Relaxed crystal structures

KTaTe2 (P63/mmc), relaxed in r2SCAN:
{"group": "P6_3/mmc", "cell": {"a": 3.847, "c": 17.5}, "sites": [["K", "2a", 0, 0, 0], ["Ta", "2b", 0, 0, 0.25], ["Te", "4f", "1/3", "2/3", 0.1507]]}

LuCuTe2 (R3m), relaxed in r2SCAN+rVV10:
{"group": "R3m", "cell": {"a": 4.255, "c": 21.075}, "sites": [["Lu", "3a", 0, 0, 0], ["Cu", "3a", 0, 0, 0.1349], ["Te", "3a", 0, 0, 0.2564], ["Te", "3a", 0, 0, 0.7584]]}

LuCuTe2 (Pnma), relaxed in r2SCAN+rVV10:
{"group": "Pnma", "cell": {"a": 14.639, "b": 4.255, "c": 6.856}, "sites": [["Lu", "4c", 0.1246, 0.25, -0.0169], ["Cu", "4c", 0.4499, 0.25, 0.1521], ["Te", "4c", 0.7845, 0.25, 0.2346], ["Te", "4c", 0.9518, 0.25, 0.7386]]}
